Relaxed structures: Imma MgB7(011) on C2/m AlWO4(20-1)

1 cell of MgB7(011) on 1 of AlWO4(20-1), with [100] along [010]; the film is strained by −4.1% and −4.5% in the plane and +1.8% along its normal. The learned potential PET-MAD placed the film on the substrate, for up to three pairs of terminations. DFT then relaxed up to 6 Å on each side of the interface, with the rest of the substrate held and the rest of the film rigid, and the same atoms of each slab alone.

The interface (14 Al, 84 B, 12 Mg, 56 O and 14 W atoms), relaxed in r2SCAN+rVV10:
180
Lattice="5.7096 0 0 2.8548 6.3002 0 0 0 56" pbc="T T F"
O 5.712 0.028 6.933
O 5.709 6.24 7.184
O 1.408 1.936 8.309
O 4.301 1.933 8.308
O 4.245 4.303 8.303
O 7.173 4.305 8.303
W 4.185 6.264 8.322
W 7.238 6.264 8.326
Al 5.71 3.148 8.509
Al 2.855 3.077 8.669
O 5.709 6.297 9.679
O 2.853 6.253 9.804
O 5.707 3.159 10.281
O 2.856 3.108 10.454
Al 2.854 0.025 11.605
O 1.387 1.226 11.697
O 4.321 1.225 11.698
O 4.31 5.04 11.701
O 7.109 5.04 11.701
W 4.411 3.133 11.768
W 7.009 3.134 11.768
Al 2.854 6.242 11.811
O 2.855 3.146 13.047
O 5.71 3.112 13.235
O 2.855 0.006 13.537
O 2.855 6.273 13.725
Al 2.855 3.166 14.919
O 1.448 1.886 15.028
O 4.261 1.886 15.028
O 4.303 4.386 15.018
O 7.116 4.386 15.018
W 4.407 6.286 15.023
W 7.012 6.286 15.023
Al 5.71 3.106 15.127
O 2.855 6.3 16.322
O 5.71 6.266 16.511
O 2.855 3.16 16.812
O 5.71 3.126 17
Al 5.71 0.02 18.195
O 1.448 1.239 18.294
O 4.261 1.239 18.294
W 1.552 3.14 18.299
W 4.157 3.14 18.299
O 4.261 5.04 18.304
O 7.158 5.04 18.304
Al 5.71 6.26 18.403
O 5.71 3.153 19.597
O 2.855 3.119 19.786
O 5.71 0.014 20.087
O 5.71 6.28 20.276
Al 5.71 3.173 21.47
O 1.407 1.893 21.579
O 4.303 1.893 21.579
O 4.261 4.393 21.569
O 7.158 4.393 21.569
W 4.157 6.293 21.574
W 7.262 6.293 21.574
Al 2.855 3.113 21.678
O 2.855 0.006 22.872
O 2.855 6.273 23.061
O 5.71 3.167 23.362
O 2.855 3.133 23.551
Al 2.856 0.034 24.718
O 1.405 1.248 24.828
O 4.304 1.254 24.824
W 4.415 3.144 24.857
W 7.005 3.145 24.853
O 4.301 5.045 24.888
O 7.116 5.046 24.875
Al 2.851 6.273 24.95
O 2.845 3.139 26.183
O 5.724 3.082 26.374
O 2.866 0.095 26.588
O 5.698 0.051 26.822
Al 2.853 3.219 28.011
W 4.107 0.033 28.124
W 4.459 6.273 28.061
Al 5.696 3.142 28.247
O 4.303 4.386 28.193
O 7.118 4.397 28.225
O 4.235 1.957 28.294
O 1.469 1.982 28.507
O 2.931 6.244 29.504
O 2.76 0.006 29.706
Mg 1.626 1.787 30.598
B 5.646 3.723 30.847
B 2.977 5.58 30.794
B 2.926 3.798 30.881
B 5.584 5.516 30.931
B 4.255 2.849 31.107
B 7.127 4.041 31.522
B 4.283 4.549 31.615
B 5.178 0.112 32.126
B 3.414 0.095 32.177
B 4.283 1.591 32.283
B 7.156 5.204 32.962
Mg 5.714 3.477 33.239
B 2.894 1.216 33.343
B 5.692 1.221 33.321
Mg 2.866 3.489 33.261
B 1.436 1.868 33.661
B 4.301 4.979 33.711
B 2.883 5.836 33.728
B 5.724 5.831 33.758
B 4.296 1.923 34.141
B 7.16 5.497 34.756
B 3.4 0.674 34.992
B 5.205 0.675 34.98
B 4.299 3.438 34.995
B 1.443 2.683 35.163
B 7.155 4.271 35.878
B 2.882 3.24 35.99
B 5.716 3.241 35.99
Mg 4.298 5.461 35.989
B 2.356 1.51 36.136
B 6.244 1.51 36.136
B 2.356 4.129 37.422
B 6.245 4.13 37.421
Mg 4.3 0.179 37.57
B 2.883 2.398 37.568
B 5.716 2.398 37.568
B 1.445 1.369 37.679
B 1.445 3.002 38.442
B 4.299 2.224 38.48
B 3.401 4.932 38.575
B 5.198 4.931 38.574
B 1.445 0.109 38.818
B 4.3 3.69 39.42
B 2.884 6.027 39.829
B 5.714 6.027 39.829
B 4.299 0.554 39.879
Mg 2.872 2.041 40.033
Mg 5.728 2.041 40.033
B 7.154 3.53 40.187
B 2.884 4.356 40.238
B 5.714 4.356 40.237
B 1.445 0.392 40.647
B 4.299 3.973 41.248
B 3.402 5.452 41.492
B 5.198 5.452 41.492
B 4.3 1.079 41.623
B 1.444 1.859 41.587
B 4.3 2.713 42.387
B 2.861 1.683 42.499
B 5.737 1.683 42.499
Mg 7.153 3.904 42.498
B 6.244 6.253 42.645
B 8.065 6.253 42.645
B 3.39 2.572 43.93
B 5.211 2.572 43.93
B 2.861 0.841 44.077
B 5.737 0.841 44.077
Mg 4.3 4.922 44.079
B 7.154 6.112 44.188
B 4.3 1.428 44.917
B 1.444 0.607 45.054
B 2.337 3.402 45.065
B 6.265 3.401 45.065
B 7.155 4.887 45.346
B 1.447 2.137 45.889
B 2.868 4.508 46.347
B 5.733 4.508 46.346
B 4.301 5.379 46.291
B 4.301 2.164 46.462
Mg 2.905 0.552 46.721
Mg 5.693 0.551 46.722
B 2.837 2.828 46.708
B 5.767 2.827 46.708
B 7.156 5.107 47.185
B 1.445 2.385 47.743
B 2.338 3.864 48.01
B 6.266 3.867 48.01
B 4.3 5.739 48.088
B 7.151 6.292 48.566
B 1.439 1.049 48.768
Mg 4.309 2.393 48.904
B 0.136 0.06 49.057
B 2.749 0.066 49.054
B 3.462 4.618 49.077
B 5.144 4.622 49.077

The strained slab of Imma MgB7(011) alone (84 B and 12 Mg atoms), relaxed in r2SCAN+rVV10:
96
Lattice="5.7096 0 0 2.8548 6.3002 0 0 0 32" pbc="T T F"
B 3.031 4.066 6.895
B 5.583 4.061 6.896
B 3.481 5.805 6.917
B 5.136 5.804 6.92
Mg 1.454 1.67 7.097
B 4.306 3.05 7.311
B 7.162 4.078 7.329
B 4.308 4.673 7.933
B 3.418 0.217 7.999
B 5.2 0.218 7.998
B 4.308 1.688 8.307
B 7.164 5.261 8.792
B 2.919 1.242 9.312
B 5.697 1.242 9.312
Mg 2.863 3.513 9.284
Mg 5.753 3.513 9.284
B 1.453 1.938 9.534
B 4.309 4.996 9.731
B 2.879 5.851 9.671
B 5.739 5.851 9.671
B 4.308 1.922 10.142
B 7.164 5.48 10.69
B 3.42 0.657 10.957
B 5.197 0.657 10.957
B 4.308 3.439 10.986
B 1.454 2.644 11.114
B 7.163 4.249 11.845
B 2.891 3.219 11.957
B 5.725 3.219 11.957
Mg 4.307 5.44 11.956
B 2.364 1.488 12.103
B 6.253 1.488 12.103
B 2.365 4.108 13.388
B 6.253 4.108 13.388
Mg 4.309 0.158 13.537
B 2.891 2.377 13.535
B 5.725 2.377 13.535
B 1.453 1.348 13.646
B 4.308 2.203 14.447
B 1.454 2.981 14.409
B 3.41 4.91 14.542
B 5.207 4.91 14.541
B 1.454 0.088 14.785
B 4.308 3.669 15.386
B 4.308 0.532 15.845
B 2.893 6.006 15.796
B 5.723 6.006 15.796
Mg 2.88 2.02 16
Mg 5.736 2.019 16
B 7.163 3.509 16.154
B 2.893 4.335 16.205
B 5.723 4.334 16.204
B 1.454 0.37 16.614
B 4.308 3.952 17.215
B 3.41 5.431 17.459
B 5.207 5.43 17.459
B 4.308 1.058 17.59
B 1.453 1.837 17.554
B 4.309 2.692 18.354
B 2.87 1.662 18.466
B 5.746 1.662 18.466
Mg 7.162 3.882 18.465
B 6.253 6.231 18.612
B 8.074 6.231 18.612
B 3.399 2.551 19.896
B 5.22 2.551 19.897
B 2.87 0.82 20.044
B 5.746 0.82 20.044
Mg 4.309 4.9 20.045
B 7.163 6.091 20.155
B 4.309 1.407 20.884
B 1.453 0.586 21.021
B 2.346 3.381 21.032
B 6.273 3.38 21.032
B 7.164 4.866 21.313
B 1.456 2.116 21.856
B 2.876 4.487 22.313
B 5.742 4.487 22.313
B 4.309 5.358 22.258
B 4.31 2.142 22.429
Mg 2.914 0.531 22.688
Mg 5.702 0.53 22.688
B 2.846 2.806 22.674
B 5.775 2.805 22.674
B 7.165 5.086 23.152
B 1.454 2.364 23.71
B 2.347 3.843 23.977
B 6.274 3.846 23.977
B 4.309 5.718 24.055
B 7.16 6.27 24.533
B 1.448 1.028 24.735
Mg 4.318 2.372 24.871
B 0.145 0.039 25.024
B 2.758 0.044 25.021
B 3.471 4.597 25.044
B 5.153 4.601 25.044
